Relaxed structures: In0.875Ga0.125As/Al0.6875Ga0.3125As0.625Sb0.375 on In0.375Al0.625As(001)

Each layer is strained to the substrate's lattice, and an alloy is one quasirandom cell.

Bulk Al0.6875Ga0.3125As0.625Sb0.375, strained in its (001) plane (11 Al, 10 As, 5 Ga and 6 Sb atoms), relaxed in r2SCAN+rVV10:
32
Lattice="8.235 0 0 0 8.235 0 0 0 11.7215" pbc="T T T"
Al 4.214 0.008 0.59
Al 4.214 4.109 0.591
Al 8.12 0.126 0.699
Al 8.122 3.994 0.698
Sb 2.084 0.041 2.134
As 6.132 0.042 2.141
Sb 2.085 4.078 2.136
As 6.133 4.079 2.142
Al 6.167 6.18 3.486
Ga 6.08 2.059 3.62
Al 2.054 6.18 3.671
Al 2.189 2.058 3.787
As 4.169 2.065 5.198
Sb 8.205 2.056 5.19
Sb 4.162 6.176 5.186
Sb 8.184 6.177 5.194
Ga 4.14 0.097 6.672
Al 4.138 4.012 6.69
Ga 8.219 0.002 6.783
Ga 8.218 4.114 6.78
As 2.097 0.031 8.115
As 6.143 0.03 8.119
As 2.093 4.082 8.116
As 6.146 4.085 8.119
Ga 6.08 6.176 9.43
Al 6.168 2.059 9.523
Al 2.172 6.175 9.46
Al 2.065 2.057 9.558
As 4.146 2.059 10.925
As 8.203 2.058 10.915
As 4.149 6.175 10.934
Sb 8.207 6.179 10.94

A superlattice of the two layers (18 Al, 37 As, 9 Ga, 21 In and 11 Sb atoms), relaxed in r2SCAN:
96
Lattice="8.235 0 0 0 8.235 0 0 0 36.3422" pbc="T T T"
In 4.139 0.074 0.777
Ga 4.145 4.046 0.773
In 8.203 0.012 0.852
In 8.207 4.105 0.857
As 2.174 4.079 2.263
As 6.054 4.09 2.309
As 2.074 0.027 2.362
As 6.15 0.016 2.407
In 2.093 6.148 3.872
In 6.135 6.146 3.908
In 2.074 2.08 3.96
In 6.155 2.08 3.958
As 0.003 6.161 5.441
As 8.22 2.066 5.529
As 4.106 6.17 5.507
As 4.127 2.057 5.562
In 4.14 4.138 7.106
In 8.206 4.148 7.083
In 4.137 8.207 7.106
In 8.204 8.198 7.085
As 2.051 4.119 8.62
As 2.058 8.233 8.642
As 6.178 4.216 8.724
As 6.163 8.13 8.746
In 2.082 2.074 10.199
In 6.155 2.07 10.211
In 2.077 6.162 10.201
Ga 6.158 6.157 10.215
As 8.144 6.176 11.64
As 0.01 2.053 11.737
As 4.203 6.086 11.726
As 4.11 2.153 11.831
In 0.001 4.142 13.257
Ga 4.126 4.148 13.253
In 4.118 8.206 13.264
In 8.232 8.205 13.263
As 6.081 4.133 14.717
As 2.159 4.156 14.742
As 2.056 8.206 14.85
As 6.177 8.224 14.824
In 6.151 2.091 16.316
In 2.082 2.091 16.36
In 6.175 6.148 16.355
In 2.069 6.151 16.439
As 8.201 2.086 17.919
As 4.15 2.068 17.966
As 4.166 6.172 17.997
As 8.194 6.158 18.004
Al 4.221 0.01 19.309
Al 8.125 0.039 19.296
Al 4.222 4.112 19.325
Al 8.127 4.086 19.339
Sb 2.058 0.032 20.784
As 6.171 0.031 20.795
Sb 2.067 4.092 20.808
As 6.165 4.094 20.817
Al 6.177 6.186 22.15
Ga 6.123 2.057 22.264
Al 2.054 6.187 22.336
Al 2.179 2.054 22.425
As 4.18 2.063 23.81
Sb 8.22 2.055 23.848
Sb 4.166 6.179 23.831
Sb 8.187 6.18 23.849
Ga 4.146 0.105 25.299
Al 4.141 4.006 25.314
Ga 8.222 0.002 25.427
Ga 8.22 4.115 25.421
As 2.102 0.034 26.736
As 6.144 0.033 26.742
As 2.096 4.081 26.739
As 6.146 4.082 26.744
Ga 6.085 6.179 28.044
Al 6.171 2.056 28.138
Al 2.17 6.178 28.069
Al 2.063 2.054 28.168
As 8.205 2.045 29.524
As 4.142 2.057 29.514
As 4.147 6.179 29.524
Sb 8.212 6.188 29.553
Al 4.206 0.01 30.89
Al 4.205 4.11 30.879
Al 8.124 0.128 31.049
Al 8.119 3.989 31.002
Sb 2.087 4.077 32.419
As 6.118 4.078 32.415
Sb 2.111 0.047 32.465
As 6.103 0.045 32.45
Al 6.136 6.164 33.76
Ga 6.043 2.081 33.909
Al 2.065 6.16 33.967
Al 2.224 2.086 34.096
Sb 8.198 2.061 35.387
Sb 8.161 6.175 35.406
As 4.178 2.151 35.54
Sb 4.161 6.091 35.495
